Relaxed crystal structures

La3CrTiN6 (Cm), relaxed in r2SCAN:
{"group": "Cm", "cell": {"a": 20.545, "b": 3.843, "c": 4.031, "beta": 100.77}, "sites": [["La", "2a", 0, 0, 0], ["La", "2a", 0.1751, 0, 0.1713], ["La", "2a", 0.3613, 0, 0.3758], ["Cr", "2a", 0.7844, 0, 0.8153], ["Ti", "2a", 0.578, 0, 0.5768], ["N", "2a", 0.1015, 0, 0.5967], ["N", "2a", 0.2677, 0, 0.7267], ["N", "2a", 0.4836, 0, 0.4885], ["N", "2a", 0.5947, 0, 0.0914], ["N", "2a", 0.7699, 0, 0.2174], ["N", "2a", 0.8732, 0, 0.8584]]}

La2FeTiAsN3 (P4/nmm), relaxed in r2SCAN:
{"group": "P4/nmm", "origin": 2, "cell": {"a": 3.996, "c": 16.071}, "sites": [["Fe", "2a", 0.75, 0.25, 0], ["As", "2c", 0.25, 0.25, 0.0872], ["La", "2c", 0.25, 0.25, 0.8002], ["La", "2c", 0.25, 0.25, 0.5852], ["Ti", "2c", 0.25, 0.25, 0.3145], ["N", "4f", 0.75, 0.25, 0.2899], ["N", "2c", 0.25, 0.25, 0.4322]]}

La2FeTiPN3 (P4/nmm), relaxed in r2SCAN:
{"group": "P4/nmm", "origin": 2, "cell": {"a": 3.97, "c": 15.754}, "sites": [["Fe", "2a", 0.75, 0.25, 0], ["P", "2c", 0.25, 0.25, 0.0771], ["La", "2c", 0.25, 0.25, 0.8078], ["La", "2c", 0.25, 0.25, 0.5871], ["Ti", "2c", 0.25, 0.25, 0.31], ["N", "4f", 0.75, 0.25, 0.2845], ["N", "2c", 0.25, 0.25, 0.4305]]}

La8Fe4Ti4As3N12S (P4mm), relaxed in r2SCAN:
{"group": "P4mm", "cell": {"a": 5.62, "c": 16.138}, "sites": [["Fe", "4d", 0.2353, 0.2353, 0], ["S", "1a", 0, 0, 0.0967], ["As", "1b", 0.5, 0.5, 0.0852], ["As", "2c", 0.5, 0, 0.912], ["Ti", "1a", 0, 0, 0.3138], ["Ti", "1b", 0.5, 0.5, 0.3134], ["Ti", "2c", 0.5, 0, 0.6842], ["N", "1a", 0, 0, 0.4312], ["N", "1b", 0.5, 0.5, 0.431], ["N", "2c", 0.5, 0, 0.5667], ["La", "1a", 0, 0, 0.5839], ["La", "1b", 0.5, 0.5, 0.5838], ["La", "2c", 0.5, 0, 0.4139], ["La", "1a", 0, 0, 0.7991], ["La", "1b", 0.5, 0.5, 0.7994], ["La", "2c", 0.5, 0, 0.1985], ["N", "4d", 0.2498, 0.2498, 0.2886], ["N", "4d", 0.2501, 0.2501, 0.7091]]}

La8Fe4Ti4P3N12S (P4mm), relaxed in r2SCAN:
{"group": "P4mm", "cell": {"a": 5.613, "c": 15.712}, "sites": [["Fe", "4d", 0.2516, 0.2516, 0], ["S", "1a", 0, 0, 0.0791], ["P", "1b", 0.5, 0.5, 0.0772], ["P", "2c", 0.5, 0, 0.9233], ["Ti", "1a", 0, 0, 0.3094], ["Ti", "1b", 0.5, 0.5, 0.3086], ["Ti", "2c", 0.5, 0, 0.6901], ["N", "1a", 0, 0, 0.4298], ["N", "1b", 0.5, 0.5, 0.4293], ["N", "2c", 0.5, 0, 0.569], ["La", "1a", 0, 0, 0.5874], ["La", "1b", 0.5, 0.5, 0.5872], ["La", "2c", 0.5, 0, 0.4126], ["La", "1a", 0, 0, 0.8084], ["La", "1b", 0.5, 0.5, 0.8084], ["La", "2c", 0.5, 0, 0.191], ["N", "4d", 0.2497, 0.2497, 0.2828], ["N", "4d", 0.25, 0.25, 0.7152]]}

CaLa3Fe2Ti2P2N6 (P4mm), relaxed in r2SCAN:
{"group": "P4mm", "cell": {"a": 3.937, "c": 15.746}, "sites": [["Fe", "2c", 0.5, 0, 0], ["P", "1a", 0, 0, 0.0759], ["P", "1b", 0.5, 0.5, 0.9225], ["Ca", "1b", 0.5, 0.5, 0.1859], ["N", "2c", 0.5, 0, 0.2788], ["Ti", "1a", 0, 0, 0.3009], ["N", "1a", 0, 0, 0.4237], ["La", "1b", 0.5, 0.5, 0.4048], ["La", "1a", 0, 0, 0.5788], ["N", "1b", 0.5, 0.5, 0.5646], ["Ti", "1b", 0.5, 0.5, 0.6848], ["N", "2c", 0.5, 0, 0.7123], ["La", "1a", 0, 0, 0.8032]]}

La8Fe4Ti4SiAs3N12 (Pm), relaxed in r2SCAN:
{"group": "Pm", "cell": {"a": 5.662, "b": 5.636, "c": 16.04, "beta": 90.38}, "sites": [["La", "1a", 0, 0, 0], ["La", "1a", 0.004, 0, 0.2161], ["La", "1a", 0.4932, 0, 0.6134], ["La", "1a", 0.4969, 0, 0.829], ["La", "1b", 0.4999, 0.5, 0.9998], ["La", "1b", 0.5039, 0.5, 0.2151], ["La", "1b", 0.9926, 0.5, 0.6145], ["La", "1b", 0.9967, 0.5, 0.8294], ["Fe", "2c", 0.2471, 0.2345, 0.4156], ["Fe", "2c", 0.7496, 0.2704, 0.4157], ["Ti", "1a", 0.502, 0, 0.1007], ["Ti", "1a", 0.9949, 0, 0.7286], ["Ti", "1b", 0.0018, 0.5, 0.1008], ["Ti", "1b", 0.4948, 0.5, 0.7289], ["Si", "1a", 0.9892, 0, 0.4949], ["As", "1a", 0.5098, 0, 0.3295], ["As", "1b", 0.013, 0.5, 0.3286], ["As", "1b", 0.4835, 0.5, 0.5022], ["N", "1a", 0.4997, 0, 0.9829], ["N", "1a", 0.9974, 0, 0.847], ["N", "1b", 0.4968, 0.5, 0.8472], ["N", "1b", 0.9996, 0.5, 0.9829], ["N", "2c", 0.2446, 0.2499, 0.7045], ["N", "2c", 0.2523, 0.2498, 0.1257], ["N", "2c", 0.7443, 0.2502, 0.7048], ["N", "2c", 0.7524, 0.25, 0.1256]]}

La8Fe4Ti4GeAsP2N12 (Pm), relaxed in r2SCAN:
{"group": "Pm", "cell": {"a": 5.647, "b": 5.621, "c": 15.933, "beta": 90.27}, "sites": [["La", "1a", 0, 0, 0], ["La", "1a", 0.0025, 0, 0.2181], ["La", "1a", 0.4951, 0, 0.6099], ["La", "1a", 0.4978, 0, 0.8277], ["La", "1b", 0.4999, 0.5, 0.9998], ["La", "1b", 0.5026, 0.5, 0.2169], ["La", "1b", 0.9948, 0.5, 0.611], ["La", "1b", 0.9977, 0.5, 0.8281], ["Fe", "2c", 0.2501, 0.2402, 0.4077], ["Fe", "2c", 0.7499, 0.2706, 0.4077], ["Ti", "1a", 0.5014, 0, 0.1015], ["Ti", "1a", 0.9964, 0, 0.7263], ["Ti", "1b", 0.0013, 0.5, 0.1017], ["Ti", "1b", 0.4964, 0.5, 0.7267], ["Ge", "1a", 0.9921, 0, 0.4937], ["As", "1b", 0.4867, 0.5, 0.4965], ["P", "1a", 0.5095, 0, 0.3334], ["P", "1b", 0.013, 0.5, 0.3311], ["N", "1a", 0.4995, 0, 0.9826], ["N", "1a", 0.9979, 0, 0.8455], ["N", "1b", 0.0002, 0.5, 0.9827], ["N", "1b", 0.4979, 0.5, 0.8457], ["N", "2c", 0.2462, 0.25, 0.7017], ["N", "2c", 0.2517, 0.2497, 0.1268], ["N", "2c", 0.7457, 0.2502, 0.7018], ["N", "2c", 0.7518, 0.2499, 0.1265]]}

La8Fe4Ti4GeAsP2N12 (Pmm2), relaxed in r2SCAN:
{"group": "Pmm2", "cell": {"a": 5.625, "b": 5.648, "c": 15.923}, "sites": [["Fe", "4i", 0.2648, 0.2501, 0], ["Ge", "1a", 0, 0, 0.0824], ["P", "1d", 0.5, 0.5, 0.0804], ["As", "1b", 0, 0.5, 0.917], ["P", "1c", 0.5, 0, 0.9201], ["Ti", "1a", 0, 0, 0.3127], ["Ti", "1d", 0.5, 0.5, 0.3133], ["Ti", "1b", 0, 0.5, 0.6883], ["Ti", "1c", 0.5, 0, 0.6882], ["N", "1a", 0, 0, 0.4321], ["N", "1d", 0.5, 0.5, 0.4324], ["N", "1b", 0, 0.5, 0.5694], ["N", "1c", 0.5, 0, 0.5693], ["La", "1a", 0, 0, 0.5865], ["La", "1d", 0.5, 0.5, 0.5863], ["La", "1b", 0, 0.5, 0.4143], ["La", "1c", 0.5, 0, 0.4145], ["La", "1a", 0, 0, 0.8048], ["La", "1d", 0.5, 0.5, 0.8035], ["La", "1b", 0, 0.5, 0.1965], ["La", "1c", 0.5, 0, 0.1976], ["N", "4i", 0.2502, 0.2504, 0.2884], ["N", "4i", 0.2499, 0.2498, 0.7134]]}
